Relaxed structures from a DFT study of Zn on Si's site in Si (Fd-3m)

They can include metastable forms and reference structures, such as a clean host or a free molecule. Learned potentials proposed many of the starting structures, and made any amorphous part.

A periodic cell (Si215Zn, charge -2), relaxed in HSE06:
216
Lattice="16.3327 0 0 0 0 16.3327 0 -16.3327 0" pbc="T T T"
Si 0.68 -15.651 0.685
Si 6.13 -15.653 0.675
Si 11.572 -15.653 0.682
Si 3.402 -12.931 0.682
Si 8.843 -12.931 0.675
Si 14.294 -12.932 0.685
Si 0.681 -10.21 0.682
Si 6.124 -10.209 0.681
Si 11.572 -10.21 0.681
Si 3.403 -7.488 0.681
Si 8.848 -7.487 0.68
Si 14.292 -7.482 0.675
Si 0.681 -4.769 0.675
Si 6.125 -4.763 0.68
Si 11.571 -4.763 0.681
Si 3.401 -2.04 0.681
Si 8.849 -2.041 0.681
Si 14.292 -2.04 0.682
Si 4.773 -14.295 2.032
Si 10.2 -14.288 2.032
Si 7.486 -11.57 2.042
Si 12.93 -11.569 2.045
Si 4.761 -8.851 2.044
Si 10.21 -8.849 2.042
Si 15.65 -8.839 2.032
Si 2.042 -6.126 2.042
Si 7.487 -6.125 2.042
Si 12.931 -6.124 2.042
Si 4.763 -3.402 2.042
Si 10.212 -3.4 2.044
Si 15.656 -3.412 2.032
Si 2.043 -0.681 2.045
Si 7.488 -0.681 2.042
Si 15.653 -14.292 2.053
Si 2.033 -11.579 2.05
Si 12.94 -0.672 2.05
Si 8.85 -15.653 3.404
Si 3.413 -15.642 3.393
Si 14.296 -15.649 3.425
Si 0.678 -12.934 3.425
Si 6.123 -12.931 3.404
Si 11.561 -12.941 3.393
Si 3.399 -10.213 3.406
Si 8.849 -10.211 3.404
Si 14.302 -10.199 3.393
Si 0.682 -7.489 3.404
Si 6.124 -7.488 3.403
Si 11.572 -7.487 3.404
Si 3.401 -4.763 3.404
Si 8.849 -4.763 3.403
Si 14.292 -4.762 3.404
Si 0.671 -2.051 3.393
Si 6.124 -2.04 3.404
Si 11.574 -2.038 3.406
Si 2.04 -14.325 4.765
Si 7.487 -14.292 4.765
Si 12.933 -14.258 4.765
Si 4.755 -11.579 4.772
Si 10.213 -11.569 4.763
Si 15.619 -11.572 4.765
Si 2.034 -8.857 4.772
Si 12.93 -8.852 4.763
Si 7.486 -8.849 4.763
Si 4.763 -6.126 4.763
Si 10.21 -6.124 4.763
Si 15.653 -6.125 4.765
Si 2.043 -3.398 4.763
Si 7.488 -3.401 4.763
Si 12.94 -3.393 4.772
Si 4.76 -0.681 4.763
Si 10.219 -0.672 4.772
Si 15.687 -0.679 4.765
Si 6.121 -15.651 6.126
Si 0.678 -15.649 6.127
Si 11.593 -15.649 6.128
Si 3.381 -12.934 6.128
Si 8.853 -12.932 6.126
Si 14.295 -12.934 6.127
Si 0.678 -10.231 6.128
Si 6.123 -10.21 6.124
Si 11.56 -10.199 6.134
Si 3.402 -7.489 6.124
Si 8.843 -7.481 6.124
Si 14.294 -7.491 6.126
Si 0.68 -4.759 6.126
Si 6.13 -4.769 6.124
Si 11.572 -4.762 6.124
Si 3.413 -2.051 6.134
Si 8.85 -2.04 6.124
Si 14.296 -2.019 6.128
Si 4.753 -14.292 7.485
Si 10.221 -14.292 7.485
Zn 15.653 -14.291 7.485
Si 2.041 -11.571 7.519
Si 7.487 -11.572 7.485
Si 12.933 -11.572 7.451
Si 15.653 -8.859 7.485
Si 4.773 -8.838 7.488
Si 10.2 -8.838 7.482
Si 2.04 -6.125 7.485
Si 7.487 -6.125 7.485
Si 12.933 -6.125 7.485
Si 4.773 -3.412 7.482
Si 10.2 -3.412 7.488
Si 15.653 -3.391 7.485
Si 2.04 -0.679 7.451
Si 7.487 -0.679 7.485
Si 12.933 -0.679 7.519
Si 8.852 -15.651 8.844
Si 3.381 -15.649 8.842
Si 14.295 -15.65 8.843
Si 0.679 -12.934 8.843
Si 6.121 -12.932 8.844
Si 11.593 -12.935 8.842
Si 3.413 -10.199 8.836
Si 8.85 -10.211 8.846
Si 14.296 -10.231 8.842
Si 0.68 -7.491 8.844
Si 6.131 -7.482 8.846
Si 11.572 -7.489 8.846
Si 3.402 -4.762 8.846
Si 8.843 -4.769 8.846
Si 14.294 -4.759 8.844
Si 11.561 -2.051 8.836
Si 0.678 -2.019 8.842
Si 6.123 -2.04 8.846
Si 2.041 -14.258 10.205
Si 7.487 -14.292 10.205
Si 12.933 -14.326 10.205
Si 4.76 -11.569 10.207
Si 10.219 -11.579 10.198
Si 15.687 -11.572 10.205
Si 2.043 -8.852 10.207
Si 12.94 -8.857 10.198
Si 7.488 -8.849 10.206
Si 4.763 -6.124 10.206
Si 10.211 -6.126 10.206
Si 15.653 -6.125 10.205
Si 2.033 -3.393 10.198
Si 7.486 -3.402 10.206
Si 12.93 -3.399 10.207
Si 4.755 -0.672 10.198
Si 10.213 -0.681 10.207
Si 15.619 -0.679 10.205
Si 0.678 -15.649 11.545
Si 14.296 -12.935 11.545
Si 6.123 -15.653 11.566
Si 11.56 -15.642 11.578
Si 3.413 -12.941 11.577
Si 8.85 -12.93 11.566
Si 0.671 -10.199 11.577
Si 6.124 -10.21 11.566
Si 11.574 -10.213 11.564
Si 3.401 -7.487 11.566
Si 8.849 -7.488 11.567
Si 14.292 -7.489 11.566
Si 0.681 -4.762 11.566
Si 6.124 -4.763 11.567
Si 11.572 -4.763 11.566
Si 14.302 -2.051 11.577
Si 3.399 -2.038 11.564
Si 8.849 -2.04 11.566
Si 4.773 -14.288 12.938
Si 10.2 -14.295 12.938
Si 15.653 -14.292 12.917
Si 2.043 -11.569 12.925
Si 7.488 -11.57 12.927
Si 12.94 -11.579 12.919
Si 10.212 -8.851 12.926
Si 4.763 -8.849 12.928
Si 15.656 -8.838 12.938
Si 2.042 -6.124 12.927
Si 7.487 -6.125 12.928
Si 12.931 -6.126 12.927
Si 4.761 -3.4 12.926
Si 10.21 -3.402 12.928
Si 15.65 -3.412 12.938
Si 2.033 -0.672 12.919
Si 7.486 -0.68 12.927
Si 12.93 -0.681 12.925
Si 3.402 -15.653 14.288
Si 8.843 -15.652 14.295
Si 14.294 -15.651 14.285
Si 0.68 -12.932 14.285
Si 6.131 -12.931 14.295
Si 11.572 -12.93 14.288
Si 3.401 -10.211 14.289
Si 8.849 -10.209 14.289
Si 14.292 -10.211 14.288
Si 0.681 -7.481 14.295
Si 6.125 -7.487 14.289
Si 11.571 -7.488 14.289
Si 3.403 -4.763 14.289
Si 8.848 -4.763 14.289
Si 14.292 -4.769 14.295
Si 0.682 -2.04 14.288
Si 6.124 -2.041 14.289
Si 11.572 -2.04 14.289
Si 2.04 -14.292 15.651
Si 7.487 -14.292 15.651
Si 12.933 -14.292 15.651
Si 4.763 -11.57 15.652
Si 10.211 -11.57 15.65
Si 15.653 -11.572 15.651
Si 2.042 -8.849 15.652
Si 7.487 -8.849 15.651
Si 12.931 -8.849 15.65
Si 4.763 -6.125 15.651
Si 10.21 -6.125 15.651
Si 15.653 -6.125 15.651
Si 2.042 -3.401 15.65
Si 7.487 -3.402 15.651
Si 12.931 -3.401 15.652
Si 4.763 -0.681 15.65
Si 10.21 -0.68 15.652
Si 15.653 -0.679 15.651
